Relaxed structures from a DFT study of C on O's site in HfZrO4 (P-1)

They can include metastable forms and reference structures, such as a clean host or a free molecule. Learned potentials proposed many of the starting structures, and made any amorphous part.

A periodic cell (CHf12O47Zr12, charge +1, net moment 1 μB), relaxed in DD-RSH-CAM:
72
Lattice="-6.0065 5.1987 -5.2178 -6.0416 -5.2094 -5.2139 -3.3502 0.0228 10.493" pbc="T T T"
O -8.611 -0.98 -7.047
Zr -10.373 0.036 -6.702
O -9.055 1.671 -6.594
Hf -7.377 -2.415 -6.278
O -10.981 -1.366 -5.292
O -6.253 -3.923 -5.078
O -11.234 1.236 -5.077
O -6.245 1.291 -5.095
O -8.151 3.426 -4.529
O -8.145 -1.707 -4.422
Hf -9.833 -2.839 -4.088
Hf -9.868 2.448 -4.019
Zr -6.958 -0.202 -3.702
Zr -12.069 -0.236 -3.647
O -8.652 0.915 -3.437
O -10.507 -1.335 -2.697
O -5.388 -1.31 -2.706
O -5.351 3.862 -2.737
O -5.803 -3.906 -2.489
O -5.805 1.342 -2.476
O -10.927 1.356 -2.416
O -7.677 4.239 -1.873
O -12.833 -0.944 -1.824
O -7.7 -0.921 -1.837
O -2.516 -0.857 -1.846
Zr -9.383 0.203 -1.483
Zr -4.223 0.23 -1.498
Zr -14.462 0.263 -1.427
Hf -6.467 -2.38 -1.09
Hf -6.508 2.766 -1.065
O -8.115 -3.56 -0.704
O -8.17 1.663 -0.731
O -3.022 1.674 -0.715
O -10.035 -1.274 -0.091
O -4.89 -1.311 -0.104
O -5.355 1.243 0.149
O -10.478 1.281 0.214
O -7.232 -1.673 0.745
O -12.417 -1.579 0.806
O -7.261 3.552 0.77
Hf -8.912 -2.798 1.142
Hf -8.913 2.386 1.141
Zr -6.049 -0.221 1.542
Zr -0.935 -0.232 1.49
Zr -11.154 -0.222 1.633
O -7.662 0.947 1.9
O -2.588 0.885 1.865
O -7.664 -4.206 1.961
O -9.618 -1.313 2.531
O -4.472 -1.335 2.534
C -12.538 1.547 2.516
O -9.577 3.89 2.522
O -10.005 -3.832 2.809
O -4.881 1.346 2.795
O -9.929 1.355 2.808
O -6.837 -0.998 3.344
Zr -8.43 0.229 3.772
Zr -3.316 0.228 3.753
Hf -10.629 2.888 4.106
Hf -5.588 -2.366 4.22
Hf -5.557 2.841 4.183
O -7.221 1.678 4.547
O -7.177 -3.616 4.714
O -4.028 -1.266 5.136
O -9.146 3.968 5.139
O -9.18 -1.239 5.158
O -4.425 1.311 5.406
O -6.437 -1.463 5.914
Hf -8.047 -2.705 6.393
Hf -8.027 2.4 6.363
Zr -5.15 -0.164 6.78
O -6.798 1.015 7.17

A periodic cell (CHf12O47Zr12, net moment 2 μB), relaxed in DD-RSH-CAM:
72
Lattice="-6.0065 5.1987 -5.2178 -6.0416 -5.2094 -5.2139 -3.3502 0.0228 10.493" pbc="T T T"
O -8.532 -0.91 -7.021
Zr -10.239 0.179 -6.693
Hf -7.374 -2.413 -6.303
Hf -7.344 2.81 -6.302
O -9.058 1.7 -6.016
O -10.93 -1.279 -5.313
O -6.307 -3.915 -5.094
O -11.368 1.26 -5.061
O -6.238 1.299 -5.08
O -8.115 -1.721 -4.404
O -8.098 3.493 -4.429
Hf -9.822 -2.825 -4.098
Hf -9.821 2.402 -4.118
Zr -12.05 -0.224 -3.655
Zr -6.954 -0.184 -3.688
O -8.641 0.906 -3.375
O -10.488 -1.345 -2.698
O -5.392 -1.299 -2.717
O -5.324 3.868 -2.714
O -5.81 -3.841 -2.462
O -5.8 1.361 -2.468
O -10.942 1.348 -2.448
O -12.781 -0.871 -1.75
O -7.677 -0.882 -1.795
O -2.537 -0.896 -1.82
O -7.641 4.306 -1.805
Zr -14.488 0.236 -1.453
Zr -9.37 0.228 -1.484
Zr -4.235 0.222 -1.508
Hf -6.482 -2.384 -1.066
Hf -6.461 2.814 -1.06
O -8.176 -3.505 -0.753
O -8.169 1.721 -0.757
O -3.053 1.719 -0.775
O -10.001 -1.296 -0.091
O -4.91 -1.273 -0.11
O -10.471 1.257 0.16
O -5.352 1.269 0.152
O -7.21 -1.732 0.828
O -7.2 3.484 0.826
O -12.3 -1.758 0.857
Hf -8.915 -2.851 1.129
Hf -8.922 2.395 1.123
Zr -6.034 -0.215 1.549
Zr -0.886 -0.209 1.533
Zr -11.04 -0.293 1.569
C -12.881 0.879 1.676
O -7.738 0.887 1.85
O -2.595 0.891 1.847
O -7.754 -4.343 1.857
O -4.464 -1.341 2.511
O -9.585 3.856 2.54
O -9.536 -1.393 2.566
O -10.067 -3.874 2.779
O -10.025 1.336 2.786
O -4.899 1.349 2.765
O -6.747 -0.844 3.449
Zr -3.34 0.215 3.729
Zr -8.455 0.251 3.755
Hf -5.606 -2.383 4.179
Hf -5.555 2.819 4.174
O -7.371 -3.388 4.409
O -7.28 1.747 4.478
O -4.026 -1.274 5.139
O -9.206 -1.191 5.135
O -9.128 3.967 5.161
O -4.45 1.264 5.376
O -6.362 -1.686 6.046
Hf -8.161 -2.686 6.333
Hf -8.013 2.42 6.37
Zr -5.148 -0.215 6.788
O -6.85 0.902 7.096

A periodic cell (CHf12O47Zr12, charge -1, net moment 1 μB), relaxed in DD-RSH-CAM:
72
Lattice="-6.0065 5.1987 -5.2178 -6.0416 -5.2094 -5.2139 -3.3502 0.0228 10.493" pbc="T T T"
O -8.495 -0.896 -6.982
Zr -10.194 0.234 -6.731
Hf -7.344 -2.396 -6.295
Hf -7.324 2.833 -6.287
O -9.039 1.739 -5.989
O -10.944 -1.293 -5.295
O -6.287 -3.921 -5.094
O -6.238 1.299 -5.075
O -11.369 1.293 -5.046
O -8.104 -1.728 -4.386
O -8.086 3.506 -4.412
Hf -9.82 -2.81 -4.104
Hf -9.803 2.407 -4.107
Zr -12.039 -0.212 -3.67
Zr -6.927 -0.204 -3.678
O -8.623 0.906 -3.369
O -10.481 -1.333 -2.698
O -5.365 -1.317 -2.694
O -5.34 3.851 -2.711
O -5.789 1.351 -2.457
O -5.918 -3.838 -2.445
O -10.932 1.354 -2.443
O -7.664 -0.876 -1.785
O -2.52 -0.881 -1.809
O -7.649 4.312 -1.787
O -12.763 -0.847 -1.739
Zr -9.361 0.234 -1.476
Zr -4.226 0.221 -1.498
Zr -14.466 0.257 -1.449
Hf -6.477 -2.384 -1.054
Hf -6.443 2.83 -1.053
O -8.152 1.723 -0.751
O -3.042 1.729 -0.78
O -8.194 -3.479 -0.743
O -10.011 -1.279 -0.099
O -4.901 -1.26 -0.092
O -10.453 1.287 0.149
O -5.348 1.271 0.157
O -7.21 -1.718 0.849
O -7.202 3.494 0.837
O -12.295 -1.796 0.877
Hf -8.93 -2.821 1.147
Hf -8.918 2.4 1.124
Zr -11.118 -0.235 1.566
Zr -6.029 -0.204 1.559
Zr -0.872 -0.19 1.553
C -12.944 0.8 1.724
O -7.756 -4.339 1.843
O -2.611 0.885 1.845
O -7.733 0.897 1.855
O -4.465 -1.337 2.523
O -9.573 3.868 2.544
O -9.514 -1.383 2.583
O -10.066 -3.865 2.782
O -10.025 1.362 2.79
O -4.898 1.365 2.771
O -6.722 -0.801 3.473
Zr -3.333 0.232 3.736
Zr -8.469 0.243 3.756
Hf -5.601 -2.372 4.184
Hf -5.554 2.827 4.185
O -7.403 -3.311 4.333
O -7.293 1.764 4.47
O -4.014 -1.252 5.145
O -9.193 -1.183 5.157
O -9.114 3.974 5.166
O -4.458 1.274 5.384
O -6.326 -1.715 6.07
Hf -8.103 -2.744 6.351
Hf -8.013 2.417 6.374
Zr -5.133 -0.207 6.795
O -6.854 0.883 7.09

A periodic cell (CHf12O47Zr12, charge -2), relaxed in DD-RSH-CAM:
72
Lattice="-6.0065 5.1987 -5.2178 -6.0416 -5.2094 -5.2139 -3.3502 0.0228 10.493" pbc="T T T"
O -8.491 -0.896 -6.98
Zr -10.182 0.252 -6.828
Hf -7.331 -2.39 -6.295
Hf -7.337 2.825 -6.282
O -9.028 1.74 -5.94
O -10.953 -1.297 -5.287
O -6.298 -3.918 -5.112
O -6.236 1.295 -5.067
O -11.385 1.31 -5.034
O -8.104 -1.728 -4.384
O -8.08 3.516 -4.404
Hf -9.82 -2.802 -4.113
Hf -9.792 2.392 -4.106
Zr -12.036 -0.205 -3.683
Zr -6.913 -0.219 -3.671
O -8.609 0.903 -3.352
O -10.479 -1.329 -2.703
O -5.355 -1.33 -2.687
O -5.377 3.795 -2.694
O -5.975 -3.833 -2.433
O -10.925 1.35 -2.443
O -5.792 1.322 -2.449
O -7.663 -0.881 -1.78
O -2.521 -0.886 -1.813
O -7.648 4.318 -1.778
O -12.761 -0.844 -1.739
Zr -9.361 0.23 -1.468
Zr -4.225 0.216 -1.497
Zr -14.46 0.262 -1.441
Hf -6.472 -2.389 -1.048
Hf -6.439 2.83 -1.049
O -3.042 1.733 -0.786
O -8.204 -3.465 -0.74
O -8.148 1.719 -0.746
O -10.017 -1.275 -0.108
O -4.899 -1.256 -0.084
O -10.452 1.308 0.142
O -5.347 1.269 0.156
O -7.209 3.497 0.842
O -12.283 -1.843 0.868
O -7.216 -1.709 0.851
Hf -8.919 2.396 1.129
Hf -8.944 -2.803 1.151
Zr -11.211 -0.183 1.581
Zr -6.025 -0.205 1.559
Zr -0.841 -0.181 1.553
C -12.984 0.783 1.741
O -7.76 -4.332 1.843
O -7.725 0.9 1.848
O -2.61 0.884 1.836
O -4.461 -1.337 2.528
O -9.573 3.875 2.542
O -9.512 -1.377 2.586
O -10.065 -3.858 2.779
O -10.003 1.373 2.801
O -4.895 1.367 2.766
O -6.723 -0.805 3.456
Zr -8.478 0.231 3.75
Zr -3.319 0.238 3.729
Hf -5.59 -2.362 4.182
Hf -5.556 2.827 4.185
O -7.386 -3.315 4.335
O -7.295 1.753 4.461
O -3.996 -1.247 5.141
O -9.195 -1.178 5.157
O -9.112 3.965 5.162
O -4.458 1.271 5.38
O -6.324 -1.659 6.027
Hf -8.056 -2.8 6.366
Hf -8.01 2.41 6.371
Zr -5.13 -0.206 6.788
O -6.854 0.883 7.097

A periodic cell (CHf12O47Zr12), relaxed in DD-RSH-CAM:
72
Lattice="-6.0065 5.1987 -5.2178 -6.0416 -5.2094 -5.2139 -3.3502 0.0228 10.493" pbc="T T T"
O -8.642 -1.009 -7.032
Zr -10.398 0.11 -6.729
O -9.035 1.643 -6.496
Hf -7.374 -2.396 -6.282
O -10.984 -1.355 -5.295
O -6.241 -3.937 -5.07
O -11.277 1.252 -5.073
O -6.23 1.29 -5.082
O -8.156 3.427 -4.54
O -8.14 -1.713 -4.411
Hf -9.837 -2.83 -4.095
Hf -4.672 -2.783 -4.033
Hf -9.86 2.435 -4.047
Zr -12.075 -0.229 -3.651
Zr -6.943 -0.204 -3.712
O -8.648 0.913 -3.44
O -5.364 3.882 -2.76
O -10.512 -1.328 -2.706
O -5.38 -1.315 -2.703
O -5.9 -3.895 -2.475
O -5.798 1.353 -2.473
O -10.929 1.348 -2.42
O -2.528 -0.858 -1.856
O -7.685 4.237 -1.878
O -12.845 -0.951 -1.838
O -7.693 -0.911 -1.842
Zr -9.378 0.205 -1.478
Zr -4.22 0.24 -1.501
Zr -14.471 0.259 -1.422
Hf -6.492 -2.373 -1.085
Hf -6.495 2.785 -1.073
O -8.137 -3.553 -0.7
O -8.144 1.661 -0.735
O -3.013 1.666 -0.707
O -10.004 -1.291 -0.126
O -4.898 -1.304 -0.109
O -5.349 1.248 0.147
O -10.44 1.29 0.198
O -7.242 -1.666 0.751
O -12.418 -1.562 0.788
O -7.267 3.567 0.758
Hf -8.889 2.374 1.142
Hf -8.938 -2.774 1.152
Zr -6.031 -0.229 1.539
Zr -0.951 -0.237 1.47
Zr -11.207 -0.137 1.697
O -7.622 0.949 1.894
O -2.609 0.875 1.854
O -7.673 -4.195 1.967
O -9.618 -1.302 2.548
O -4.458 -1.348 2.519
C -12.499 1.462 2.489
O -9.595 3.883 2.494
O -10.01 -3.83 2.818
O -4.878 1.349 2.799
O -9.835 1.352 2.829
O -6.816 -1.015 3.341
Zr -8.404 0.212 3.789
Zr -3.319 0.23 3.751
Hf -10.665 2.847 4.069
Hf -5.584 -2.382 4.227
Hf -5.55 2.859 4.192
O -7.2 1.671 4.555
O -7.164 -3.643 4.739
O -4.036 -1.261 5.122
O -9.161 3.955 5.112
O -9.193 -1.229 5.156
O -4.435 1.311 5.416
O -6.445 -1.471 5.919
Hf -8.018 2.42 6.352
Zr -5.157 -0.17 6.771
O -6.799 1.024 7.171
